Relaxed point defects in Al4C2SeS (I-4)

Each is one defect in a periodic cell, named by the atoms that it adds and removes. Nearby atoms may have rearranged, and its site needn't be the most stable one. Unless it was free, the lattice is the bulk crystal's, which may come from another functional.

B in place of one C atom (Al32BC15S8Se8, charge +1, atomic moments summing to 1 μB), relaxed in r2SCAN:
64
Lattice="-10.1978 0 0 0 -10.1978 0 -5.0989 -5.0989 9.7406" pbc="T T T"
B -0.008 -10.19 0
Se -7.675 -7.682 0.01
C -10.194 -5.1 0.005
Se -2.519 -2.517 0.015
Al -4.238 -8.945 1.222
Al -5.955 -6.347 1.242
Al -0.858 -6.348 1.237
Al -9.335 -3.856 1.243
Al -4.236 -3.852 1.242
Al -5.952 -1.253 1.221
Al -9.257 -8.924 1.441
Al -0.922 -1.282 1.442
C -5.088 -7.649 2.425
S -7.639 -5.094 2.429
S -2.552 -5.106 2.428
C -5.103 -2.55 2.425
S -7.618 -10.221 2.473
S -2.567 -10.175 2.472
C -10.212 -7.609 2.486
C -10.175 -2.596 2.491
Al -3.814 -11.89 3.633
Al -6.376 -8.505 3.633
Al -8.881 -6.758 3.647
Al -3.792 -6.79 3.626
Al -11.51 -3.443 3.647
Al -6.4 -3.408 3.625
Al -8.891 -11.901 3.668
Al -11.499 -8.499 3.664
C -7.633 -12.749 4.882
C -2.545 -12.736 4.855
Se -10.195 -10.199 4.879
Se -5.095 -10.198 4.87
C -7.645 -7.661 4.855
C -2.556 -7.649 4.881
Se -10.196 -5.1 4.869
Se -5.098 -5.1 4.864
Al -11.885 -11.502 6.112
Al -6.789 -11.482 6.104
Al -8.504 -8.894 6.111
Al -3.402 -8.914 6.104
Al -11.852 -6.414 6.089
Al -6.8 -6.403 6.071
Al -8.539 -3.784 6.088
Al -3.397 -3.792 6.071
C -12.704 -5.08 7.25
C -7.692 -5.117 7.245
S -10.2 -12.742 7.309
S -5.073 -12.724 7.265
C -12.744 -10.204 7.311
C -7.645 -10.192 7.31
S -10.19 -7.653 7.31
S -5.12 -7.666 7.27
Al -6.374 -14.37 8.291
Al -14.018 -6.027 8.296
Al -11.439 -14.435 8.494
Al -14.043 -11.053 8.511
Al -8.945 -11.06 8.495
Al -11.445 -9.334 8.496
Al -6.35 -9.342 8.514
Al -8.95 -5.959 8.492
Se -7.614 -12.778 9.72
C -10.195 -10.198 9.735
Se -12.781 -7.619 9.726
C -10.193 -5.099 9.732

B in place of one C atom (Al32BC15S8Se8, charge +3, atomic moments summing to 1 μB), loosely relaxed in r2SCAN:
64
Lattice="-10.1978 0 0 0 -10.1978 0 -5.0989 -5.0989 9.7406" pbc="T T T"
Al -9.16 -9.1 1.113
Al -1.027 -6.196 1.11
Al -4.253 -8.957 1.247
Al -5.934 -6.346 1.242
Al -9.324 -3.826 1.231
Al -4.238 -3.842 1.222
Al -5.954 -1.255 1.224
Al -0.875 -1.272 1.239
S -2.563 -10.22 2.428
B -10.214 -7.653 2.448
C -5.098 -7.65 2.432
S -7.633 -5.081 2.419
S -2.566 -5.085 2.444
C -10.198 -2.552 2.428
C -5.1 -2.55 2.423
S -7.631 -10.211 2.451
Al -8.897 -11.909 3.623
Al -3.805 -11.907 3.641
Al -6.367 -8.519 3.636
Al -3.821 -6.774 3.629
Al -11.494 -3.389 3.625
Al -6.386 -3.391 3.643
Al -11.651 -8.674 3.765
Al -8.736 -6.618 3.754
Se -10.177 -10.21 4.87
Se -5.102 -10.217 4.868
C -7.596 -7.659 4.898
C -2.605 -7.631 4.907
Se -10.22 -5.096 4.865
Se -5.098 -5.088 4.864
C -12.744 -2.554 4.871
C -7.653 -2.551 4.872
Al -11.881 -11.522 6.128
Al -6.782 -11.505 6.117
Al -8.509 -8.885 6.131
Al -3.44 -8.921 6.141
Al -11.872 -6.408 6.129
Al -6.748 -6.378 6.139
Al -8.506 -3.784 6.123
Al -3.41 -3.795 6.117
S -10.2 -12.753 7.311
S -5.1 -12.751 7.31
C -12.746 -10.211 7.304
C -7.652 -10.201 7.298
S -10.197 -7.649 7.298
S -5.099 -7.649 7.302
C -12.739 -5.093 7.302
C -7.654 -5.094 7.301
Al -11.428 -14.444 8.486
Al -6.338 -14.431 8.477
Al -14.053 -11.067 8.486
Al -8.949 -11.051 8.49
Al -11.441 -9.342 8.491
Al -6.363 -9.311 8.469
Al -14.022 -5.99 8.466
Al -8.948 -5.956 8.499
Se -7.655 -12.778 9.737
Se -12.735 -12.73 9.738
C -10.196 -10.201 9.732
C -5.086 -10.152 9.706
Se -12.74 -7.655 9.725
Se -7.658 -7.651 9.725
C -10.197 -5.098 9.737
C -5.113 -5.145 9.71

B in place of one C atom (Al32BC15S8Se8, charge +2, atomic moments summing to 1.6 μB), relaxed in r2SCAN:
64
Lattice="-10.1978 0 0 0 -10.1978 0 -5.0989 -5.0989 9.7406" pbc="T T T"
Se -7.667 -7.667 0.002
C -10.194 -5.098 0.002
Se -2.531 -2.527 0.006
B -10.184 -0.001 0.003
Al -4.248 -8.943 1.222
Al -5.952 -6.344 1.246
Al -0.868 -6.334 1.233
Al -9.332 -3.863 1.241
Al -4.239 -3.856 1.247
Al -5.947 -1.251 1.225
Al -9.221 -8.88 1.431
Al -0.973 -1.308 1.432
C -5.088 -7.647 2.427
S -7.644 -5.096 2.435
S -2.551 -5.102 2.43
C -5.103 -2.549 2.429
S -7.626 -10.215 2.464
S -2.571 -10.169 2.465
C -10.223 -7.599 2.484
C -10.176 -2.589 2.481
Al -3.815 -11.892 3.635
Al -6.371 -8.501 3.635
Al -8.868 -6.76 3.647
Al -3.794 -6.788 3.625
Al -11.52 -3.443 3.642
Al -6.398 -3.41 3.629
Al -8.893 -11.888 3.663
Al -11.503 -8.505 3.661
C -7.638 -12.746 4.877
C -2.546 -12.734 4.858
Se -10.197 -10.195 4.874
Se -5.1 -10.198 4.871
C -7.642 -7.66 4.86
C -2.56 -7.651 4.881
Se -10.206 -5.105 4.868
Se -5.094 -5.101 4.867
Al -11.884 -11.498 6.109
Al -6.792 -11.482 6.1
Al -8.506 -8.895 6.109
Al -3.401 -8.922 6.1
Al -11.851 -6.432 6.093
Al -6.782 -6.408 6.076
Al -8.536 -3.78 6.087
Al -3.4 -3.796 6.071
S -10.199 -12.745 7.305
S -5.069 -12.73 7.274
C -12.742 -10.204 7.31
C -7.646 -10.192 7.309
S -10.19 -7.653 7.31
S -5.115 -7.669 7.278
C -12.698 -5.079 7.254
C -7.688 -5.124 7.252
Al -6.404 -14.328 8.3
Al -13.979 -6.074 8.307
Al -11.429 -14.432 8.497
Al -8.95 -11.059 8.488
Al -14.041 -11.045 8.509
Al -11.442 -9.339 8.492
Al -6.348 -9.349 8.511
Al -8.959 -5.965 8.496
Se -7.624 -12.77 9.728
C -10.194 -10.199 9.737
Se -12.765 -7.634 9.738
C -10.194 -5.099 9.734

B in place of one C atom (Al64BC31S16Se16, charge -1), relaxed in r2SCAN:
128
Lattice="0 -10.1978 -9.7406 -10.1978 0 -9.7406 10.1978 0 -9.7406" pbc="T T T"
Al -1.305 -8.502 -25.588
Al -3.414 -8.895 -23.11
Al 1.691 -8.897 -23.112
Al -1.691 -6.395 -23.111
C -2.55 -10.196 -21.915
S -0.002 -7.649 -21.917
S 5.094 -7.648 -21.918
Al -6.354 -9.335 -20.719
Al -1.249 -9.335 -20.721
Al 3.857 -9.34 -20.722
Al -3.852 -5.956 -20.723
Al 1.247 -5.954 -20.724
Al -1.246 -4.227 -20.725
C -5.102 -10.197 -19.478
Se -7.63 -7.63 -19.47
Se -2.549 -7.648 -19.482
Se 2.551 -7.649 -19.485
C 0 -5.096 -19.482
C 5.099 -5.099 -19.478
Se -2.567 -2.568 -19.47
B 0 0 -19.476
Al -9.347 -8.924 -18.195
Al -4.243 -8.948 -18.24
Al 0.863 -8.946 -18.243
Al 5.972 -8.95 -18.241
Al -5.957 -6.348 -18.248
Al -0.858 -6.344 -18.242
Al 4.244 -6.349 -18.242
Al -4.24 -3.85 -18.248
Al 0.862 -3.84 -18.246
Al -0.851 -1.274 -18.195
S 2.549 -10.197 -17.049
C -5.099 -7.646 -17.043
C 0.001 -7.647 -17.046
C 5.102 -7.649 -17.047
C 10.196 -7.607 -17.004
S -2.55 -5.104 -17.047
S 2.554 -5.101 -17.05
C -5.098 -2.552 -17.043
C 0.002 -2.591 -17.004
C 5.096 -2.549 -17.046
S -2.576 -0.001 -17.013
S 2.577 0 -17.013
Al -6.403 -8.511 -15.852
Al -1.303 -8.508 -15.851
Al 3.802 -8.508 -15.854
Al -3.797 -6.784 -15.855
Al 1.306 -6.783 -15.855
Al 6.401 -6.787 -15.852
Al -6.4 -3.414 -15.855
Al 3.797 -3.411 -15.852
Al -3.795 -1.687 -15.852
Al -8.894 -6.768 -15.83
Al -1.303 -3.43 -15.829
Al 1.305 -1.696 -15.848
Se 5.107 -10.195 -14.621
C -7.643 -7.645 -14.603
C -2.553 -7.644 -14.615
C 2.555 -7.643 -14.617
C 7.644 -7.644 -14.604
Se -5.098 -5.1 -14.612
Se 0.004 -5.106 -14.605
Se 5.099 -5.099 -14.615
Se 10.195 -5.092 -14.605
C -7.645 -2.554 -14.615
C -2.554 -2.554 -14.603
C 2.554 -2.554 -14.604
C 7.643 -2.555 -14.617
Se 0 0 -14.611
Al -3.429 -8.898 -13.392
Al 1.697 -8.894 -13.377
Al -6.784 -6.398 -13.366
Al -1.686 -6.402 -13.37
Al 3.411 -6.398 -13.373
Al -8.511 -3.797 -13.37
Al -3.414 -3.801 -13.366
Al 1.691 -3.803 -13.37
Al 6.786 -3.8 -13.373
Al -6.769 -1.301 -13.392
Al -1.691 -1.301 -13.372
Al 3.414 -1.303 -13.37
C 2.59 -10.194 -12.215
S 0.002 -7.622 -12.212
S 5.101 -7.644 -12.177
C -7.646 -5.098 -12.175
C -2.551 -5.1 -12.175
C 2.55 -5.101 -12.174
C 7.647 -5.097 -12.174
S -5.094 -2.55 -12.177
S 5.097 -2.555 -12.178
S 0.002 -2.549 -12.177
C 2.55 -0.002 -12.174
C 7.608 -0.005 -12.215
Al -1.268 -9.354 -11.028
Al -3.851 -5.958 -10.974
Al 1.246 -5.971 -10.984
Al -6.346 -4.24 -10.974
Al -1.247 -4.244 -10.983
Al 3.852 -4.242 -10.982
Al -3.857 -0.858 -10.982
Al 1.249 -0.863 -10.98
Al 6.354 -0.863 -10.979
Al -8.93 -0.845 -11.028
Se -2.563 -7.635 -9.758
Se -7.634 -2.564 -9.758
C 0 -5.102 -9.741
C 5.099 -5.099 -9.741
Se 2.55 -2.55 -9.742
Se -2.55 -2.549 -9.744
C 0 0 -9.739
C 5.102 -0.002 -9.738
Al -0.861 -6.358 -8.505
Al 0.859 -3.854 -8.501
Al -4.244 -3.849 -8.502
Al -0.862 -1.252 -8.502
Al -5.972 -1.248 -8.5
Al 4.244 -1.25 -8.499
S -2.554 -5.098 -7.309
S 2.551 -5.094 -7.307
C -0.001 -2.551 -7.305
S -2.549 -0.002 -7.308
Al -1.306 -3.416 -6.115
Al -3.801 -1.691 -6.113
Al 1.303 -1.691 -6.111
Se -5.106 -0.003 -4.88
Se 0.001 0 -4.875
Al -1.696 -1.304 -3.637
S -0.002 -2.577 -2.472

B in place of one C atom (Al64BC31S16Se16, atomic moments summing to 0.5 μB), relaxed in r2SCAN:
128
Lattice="0 -10.1978 -9.7406 -10.1978 0 -9.7406 10.1978 0 -9.7406" pbc="T T T"
S -2.537 -10.192 -26.763
Al -1.319 -8.492 -25.548
C -2.57 -7.638 -24.32
C 2.548 -7.644 -24.344
Al -3.423 -8.897 -23.093
Al 1.693 -8.895 -23.104
Al -1.696 -6.394 -23.092
C 2.554 -10.195 -21.907
S -5.116 -7.656 -21.898
S -0.001 -7.649 -21.912
C -2.555 -5.092 -21.9
Al -6.372 -9.36 -20.718
Al -1.25 -9.339 -20.717
Al 3.859 -9.335 -20.716
Al -3.854 -5.965 -20.716
Al 1.25 -5.959 -20.722
Al -1.247 -4.236 -20.711
C 5.113 -10.191 -19.478
Se -7.693 -7.686 -19.465
Se -2.553 -7.652 -19.478
Se 2.555 -7.647 -19.479
C -5.099 -5.098 -19.476
C 0.005 -5.098 -19.476
Se -2.505 -2.513 -19.466
Al -4.251 -8.954 -18.243
Al 0.863 -8.949 -18.241
Al 5.978 -8.942 -18.245
Al -5.972 -6.353 -18.245
Al 4.249 -6.35 -18.242
Al -0.857 -6.349 -18.243
Al 0.878 -3.864 -18.231
Al -4.226 -3.845 -18.245
Al -9.398 -8.91 -18.11
Al -0.801 -1.288 -18.11
C -5.111 -7.651 -17.05
S -2.545 -5.098 -17.05
C -5.087 -2.547 -17.05
C 0.003 -7.648 -17.045
C 5.112 -7.648 -17.045
C 10.16 -7.588 -16.976
S 2.563 -5.107 -17.04
S 7.635 -5.091 -17.04
C 0.037 -2.609 -16.976
C 5.085 -2.549 -17.045
S 2.536 -0.006 -17.024
Al -6.412 -8.506 -15.852
Al -1.307 -8.506 -15.859
Al 3.808 -8.509 -15.857
Al -3.805 -6.783 -15.867
Al 1.309 -6.792 -15.854
Al -6.393 -3.416 -15.866
Al -3.786 -1.691 -15.852
Al -8.903 -6.758 -15.817
Al 6.397 -6.782 -15.839
Al -1.296 -3.44 -15.817
Al 3.8 -3.416 -15.839
Al 1.319 -1.705 -15.808
C -2.558 -7.637 -14.626
C 2.562 -7.647 -14.616
Se -5.098 -5.099 -14.618
Se 0.013 -5.107 -14.601
Se 5.099 -5.099 -14.597
Se 10.186 -5.09 -14.601
C -7.64 -2.56 -14.626
C -2.548 -2.553 -14.603
C 2.569 -2.558 -14.579
C 7.635 -2.55 -14.616
Se 0 0 -14.6
Al -3.437 -8.884 -13.404
Al 1.703 -8.908 -13.394
Al -6.781 -6.401 -13.368
Al -1.699 -6.385 -13.39
Al 3.41 -6.404 -13.363
Al -8.499 -3.812 -13.389
Al -3.417 -3.796 -13.368
Al 1.696 -3.803 -13.351
Al 6.787 -3.793 -13.363
Al -6.761 -1.313 -13.403
Al -1.693 -1.302 -13.363
Al 3.423 -1.301 -13.351
C -2.572 -10.177 -12.219
S -5.1 -7.645 -12.178
S 0.015 -7.598 -12.241
C -7.646 -5.102 -12.179
C -2.552 -5.095 -12.179
C 2.555 -5.105 -12.16
S -5.098 -2.553 -12.179
S 0.001 -2.549 -12.171
S 5.116 -2.542 -12.157
C -2.554 -0.002 -12.167
Al -1.25 -9.234 -11.109
Al -8.947 -0.962 -11.108
Al -3.852 -5.95 -10.979
Al 1.246 -5.961 -10.97
Al -6.345 -4.247 -10.979
Al -1.251 -4.239 -10.982
Al 3.854 -4.232 -10.976
Al -3.859 -0.863 -10.976
Al 1.25 -0.859 -10.976
Al 6.373 -0.837 -10.977
Se -2.555 -7.623 -9.758
Se -7.642 -2.574 -9.758
C -5.099 -5.098 -9.739
C -0.006 -5.098 -9.736
Se -2.554 -2.55 -9.739
Se 2.554 -2.545 -9.736
C -5.113 -0.006 -9.737
C 0 0 -9.737
Al -0.878 -6.334 -8.491
Al -4.249 -3.847 -8.501
Al 0.857 -3.848 -8.502
Al -5.978 -1.255 -8.505
Al -0.864 -1.248 -8.501
Al 4.251 -1.243 -8.502
S 2.544 -5.101 -7.309
C -0.003 -2.549 -7.305
S -2.557 -0.001 -7.309
S 2.557 0.001 -7.31
Al -1.309 -3.406 -6.113
Al -3.808 -1.689 -6.117
Al 1.308 -1.693 -6.119
Se -5.114 0 -4.884
Se 0.001 -0.001 -4.882
Se 5.114 0 -4.884
Al -1.703 -1.289 -3.653
S -0.015 -2.6 -2.499
C 2.571 -0.019 -2.478
B -0.001 0 -0.049

Sb in place of one Se atom (Al32C16S8SbSe7, charge +2, atomic moments summing to 0.6 μB), relaxed in r2SCAN:
64
Lattice="-10.1978 0 0 0 -10.1978 0 -5.0989 -5.0989 9.7406" pbc="T T T"
C -10.179 -5.058 0.007
Al -4.24 -8.951 1.203
Al -9.339 -8.943 1.214
Al -5.952 -6.351 1.206
Al -0.868 -6.326 1.212
Al -4.224 -3.859 1.223
Al -9.274 -3.834 1.238
Al -5.937 -1.273 1.221
Al -0.877 -1.222 1.214
S -7.645 -10.204 2.426
S -2.565 -10.199 2.402
C -5.098 -7.651 2.396
C -10.186 -7.62 2.393
S -7.634 -5.098 2.426
S -2.539 -5.095 2.42
C -5.082 -2.564 2.417
C -10.211 -2.504 2.464
Al -11.592 -8.381 3.532
Al -8.715 -12.014 3.568
Al -3.81 -11.874 3.605
Al -6.373 -8.523 3.593
Al -8.894 -6.771 3.603
Al -3.829 -6.77 3.597
Al -11.502 -3.445 3.639
Al -6.34 -3.45 3.619
Sb -10.277 -10.239 4.793
C -7.619 -7.635 4.832
C -2.596 -7.603 4.848
Se -5.092 -10.202 4.853
Se -10.188 -5.105 4.866
Se -5.092 -5.112 4.858
C -7.566 -2.611 4.884
C -2.584 -2.585 4.854
Al -6.736 -11.524 6.103
Al -3.419 -8.889 6.067
Al -11.897 -6.393 6.083
Al -6.759 -6.385 6.115
Al -8.492 -3.819 6.107
Al -3.439 -3.84 6.128
Al -12.007 -11.646 6.241
Al -8.348 -8.834 6.176
S -10.194 -12.764 7.308
S -5.079 -12.745 7.319
C -12.746 -10.173 7.301
C -7.615 -10.226 7.304
S -10.195 -7.699 7.251
S -5.094 -7.653 7.293
C -12.745 -5.115 7.3
C -7.637 -5.108 7.303
Al -11.449 -14.462 8.491
Al -6.344 -14.439 8.501
Al -14.037 -11.068 8.519
Al -8.937 -11.066 8.502
Al -11.424 -9.336 8.498
Al -6.323 -9.311 8.497
Al -14.049 -5.964 8.495
Al -8.925 -5.967 8.494
Se -12.739 -12.754 9.729
Se -7.642 -12.75 9.723
C -10.184 -10.199 9.725
Se -7.642 -7.658 9.733
Se -12.735 -7.645 9.729
C -15.289 -5.099 9.729
C -10.199 -5.122 9.72

Sb in place of one Se atom (Al64C32S16SbSe15, charge -1), relaxed in r2SCAN:
128
Lattice="0 -10.1978 -9.7406 -10.1978 0 -9.7406 10.1978 0 -9.7406" pbc="T T T"
Al -1.321 -8.453 -25.61
Al -3.401 -8.896 -23.123
Al 1.744 -8.877 -23.096
Al -1.696 -6.392 -23.108
C 2.602 -10.195 -21.892
S 0.004 -7.614 -21.903
S 0.001 -2.545 -21.908
Al -1.25 -9.344 -20.756
Al -6.35 -9.329 -20.715
Al 3.876 -9.343 -20.705
Al -3.854 -5.961 -20.723
Al 1.237 -5.963 -20.732
Al -1.252 -4.241 -20.718
C -5.112 -10.192 -19.47
Se -2.55 -7.654 -19.493
Se 2.555 -7.647 -19.492
Se 7.648 -7.643 -19.47
C -0.005 -5.112 -19.489
C 5.099 -5.098 -19.478
Se -2.544 -2.551 -19.474
Se 2.55 -2.554 -19.47
C 0 0.001 -19.454
Al 0.858 -8.948 -18.262
Al 0.853 -3.875 -18.257
Al 5.963 -8.959 -18.23
Al -9.343 -8.945 -18.206
Al -4.24 -8.943 -18.246
Al -0.868 -6.354 -18.249
Al 4.236 -6.35 -18.244
Al -5.96 -6.345 -18.242
Al -4.237 -3.853 -18.242
Al -0.855 -1.253 -18.207
S 7.614 -10.196 -17.061
C 0 -7.653 -17.053
S 2.553 -5.108 -17.054
C -0.001 -2.602 -17.067
C -5.091 -7.641 -17.049
C 5.093 -7.648 -17.048
S -2.551 -5.108 -17.048
Al -6.394 -8.5 -15.855
Al -1.303 -8.511 -15.857
Al 3.795 -8.51 -15.852
Al -3.793 -6.785 -15.854
Al 1.301 -6.788 -15.857
Al 6.383 -6.773 -15.853
Al -6.404 -3.412 -15.854
Al 3.815 -3.424 -15.853
Al -3.803 -1.697 -15.856
Al 1.321 -1.744 -15.869
Al -8.891 -6.793 -15.841
Al -1.306 -3.404 -15.841
Se -5.092 -10.196 -14.615
Se 0.001 -10.197 -14.611
C -2.548 -7.652 -14.609
C -7.605 -7.61 -14.608
C 2.546 -7.65 -14.609
C 7.613 -7.607 -14.61
Se -5.099 -5.098 -14.613
Se 0 -5.106 -14.609
Se 5.099 -5.098 -14.613
C -2.593 -2.587 -14.608
C 2.584 -2.59 -14.61
Sb 0.001 -0.001 -14.611
Al -3.409 -8.898 -13.365
Al 1.687 -8.896 -13.365
Al -6.772 -6.379 -13.368
Al -1.688 -6.401 -13.369
Al 3.413 -6.401 -13.37
Al -8.51 -3.796 -13.369
Al -3.425 -3.818 -13.368
Al 1.696 -3.805 -13.367
Al 6.786 -3.796 -13.37
Al -6.789 -1.299 -13.365
Al -1.744 -1.321 -13.355
Al 3.402 -1.301 -13.382
S -0.001 -7.652 -12.168
S -5.089 -7.644 -12.168
S 5.092 -7.648 -12.178
C -7.648 -5.091 -12.17
C -2.55 -5.106 -12.169
C 2.555 -5.106 -12.171
C 7.642 -5.091 -12.171
S -5.108 -2.553 -12.168
S -0.004 -2.583 -12.162
S 5.106 -2.55 -12.178
C -7.653 0.001 -12.166
C -2.601 -0.002 -12.152
C 7.654 0.001 -12.166
Al -1.247 -9.339 -10.959
Al -3.849 -5.962 -10.975
Al 1.253 -5.956 -10.977
Al -6.348 -4.235 -10.975
Al -1.237 -4.234 -10.991
Al 3.855 -4.236 -10.983
Al -8.951 -0.858 -10.959
Al -3.876 -0.853 -10.964
Al 1.251 -0.854 -11.015
Al 6.351 -0.868 -10.974
Se -2.555 -2.55 -9.751
Se 2.55 -2.543 -9.753
C 0 0.001 -9.764
Se 2.544 -7.647 -9.734
C 0.005 -5.085 -9.748
C 5.099 -5.098 -9.741
C 5.112 -0.004 -9.729
Al -0.853 -6.322 -8.517
Al -4.235 -3.847 -8.504
Al 0.869 -3.844 -8.509
Al 4.241 -1.254 -8.505
Al -5.963 -1.238 -8.489
Al -0.858 -1.249 -8.521
C 0.001 -7.594 -7.326
S -2.552 -5.09 -7.313
S 2.551 -5.09 -7.307
C 5.091 -2.556 -7.309
C -5.092 -2.549 -7.308
C 0 -2.543 -7.312
S -7.614 -0.002 -7.32
S -2.545 0 -7.314
S 2.546 0.001 -7.314
Al -1.301 -3.408 -6.116
Al -3.794 -1.687 -6.112
Al 1.303 -1.686 -6.116
Se 0 -5.092 -4.869
C -2.545 -2.547 -4.869
C 2.547 -2.545 -4.868
Se 5.092 -0.001 -4.874
Al -1.686 -1.3 -3.625

Sb in place of one Se atom (Al64C32S16SbSe15, charge +1, atomic moments summing to 1.1 μB), relaxed in r2SCAN:
128
Lattice="0 -10.1978 -9.7406 -10.1978 0 -9.7406 10.1978 0 -9.7406" pbc="T T T"
C -0.002 -10.197 -29.216
Al -1.401 -8.392 -25.627
Sb 0.001 -10.196 -24.414
Al -3.43 -8.878 -23.122
Al -1.711 -6.37 -23.114
Al 1.804 -8.809 -23.013
C -2.569 -10.178 -21.902
S -5.102 -7.647 -21.908
S -0.001 -7.649 -21.925
Al -6.351 -9.334 -20.721
Al -1.245 -9.332 -20.71
Al 3.865 -9.33 -20.707
Al -3.851 -5.955 -20.714
Al 1.251 -5.949 -20.724
Al -1.247 -4.23 -20.718
C -5.103 -10.192 -19.478
C 0.001 -10.197 -19.479
Se 7.642 -7.65 -19.484
Se -7.651 -7.649 -19.472
Se -2.543 -7.646 -19.483
Se 2.544 -7.648 -19.494
C -5.098 -5.099 -19.472
C -0.001 -5.103 -19.484
Se -2.548 -2.546 -19.472
Al 4.231 -6.345 -18.254
Al 0.882 -3.865 -18.259
Al -9.341 -8.949 -18.242
Al -4.231 -8.949 -18.243
Al 0.86 -8.947 -18.24
Al 5.945 -8.941 -18.244
Al -0.855 -6.35 -18.24
Al -5.956 -6.348 -18.237
Al -4.24 -3.85 -18.236
Al -0.858 -1.248 -18.242
S 7.633 -10.188 -17.054
C 5.082 -7.641 -17.053
S 2.555 -5.105 -17.052
C 0.001 -2.572 -17.056
C -5.091 -7.65 -17.048
C 0.002 -7.648 -17.044
S -2.544 -5.102 -17.045
Al -6.382 -8.527 -15.865
Al -1.297 -8.511 -15.851
Al 3.785 -8.506 -15.859
Al -8.902 -6.763 -15.854
Al -3.785 -6.798 -15.857
Al 1.303 -6.791 -15.852
Al 6.351 -6.752 -15.854
Al -6.413 -3.4 -15.858
Al -1.296 -3.435 -15.851
Al 3.847 -3.446 -15.853
Al 1.399 -1.804 -15.887
Al -3.817 -1.672 -15.864
Se 5.093 -10.192 -14.616
C -2.547 -7.653 -14.609
C -7.623 -7.625 -14.625
C 2.548 -7.648 -14.608
C 7.583 -7.586 -14.602
Se -5.099 -5.098 -14.634
Se 0.004 -5.102 -14.603
Se 5.1 -5.098 -14.589
Se 10.193 -5.096 -14.608
C -2.576 -2.572 -14.623
C 2.612 -2.608 -14.603
Al -3.405 -8.902 -13.373
Al 1.687 -8.898 -13.371
Al -6.765 -6.365 -13.362
Al -1.686 -6.41 -13.369
Al 3.406 -6.411 -13.36
Al -8.515 -3.786 -13.372
Al -3.436 -3.832 -13.362
Al 1.712 -3.827 -13.375
Al 6.793 -3.786 -13.361
Al -6.795 -1.295 -13.373
Al 3.431 -1.32 -13.38
Al -1.802 -1.389 -13.271
C 2.548 -10.195 -12.173
S -0.002 -7.651 -12.174
S -5.104 -7.649 -12.181
C -7.65 -5.086 -12.177
C -2.551 -5.109 -12.175
C 2.553 -5.11 -12.161
C 7.646 -5.085 -12.161
S 5.102 -2.551 -12.167
S -5.097 -2.548 -12.181
S 0 -2.549 -12.184
C 2.568 -0.019 -12.162
C 7.648 0 -12.173
Al -1.248 -9.339 -10.98
Al -3.855 -5.963 -10.979
Al 1.246 -5.967 -10.978
Al -6.346 -4.233 -10.98
Al -1.252 -4.249 -10.982
Al 3.853 -4.245 -10.974
Al -8.952 -0.856 -10.98
Al -3.867 -0.868 -10.964
Al 1.247 -0.864 -10.967
Al 6.35 -0.862 -10.98
Se -2.545 -2.549 -9.753
C -5.101 -5.097 -9.746
C 0 -5.095 -9.743
Se 2.545 -2.552 -9.745
Se -7.643 -2.545 -9.744
C 5.1 -0.003 -9.738
Al -0.881 -6.334 -8.519
Al -4.232 -3.852 -8.513
Al 0.856 -3.846 -8.501
Al -5.946 -1.255 -8.502
Al -0.86 -1.248 -8.501
Al 4.232 -1.248 -8.503
C -0.003 -7.627 -7.316
S -2.554 -5.093 -7.312
S 2.544 -5.096 -7.307
C -5.083 -2.555 -7.312
C -0.003 -2.548 -7.306
C 5.091 -2.547 -7.308
S -7.634 -0.008 -7.314
S -2.545 0 -7.311
S 2.545 0 -7.311
Al -1.304 -3.404 -6.113
Al -3.786 -1.69 -6.118
Al 1.296 -1.685 -6.112
C -2.548 -2.546 -4.868
C 2.545 -2.544 -4.871
Se -5.094 -0.006 -4.875
Se 0 0.001 -4.872
Al -1.688 -1.298 -3.63
S 0.001 -2.546 -2.434
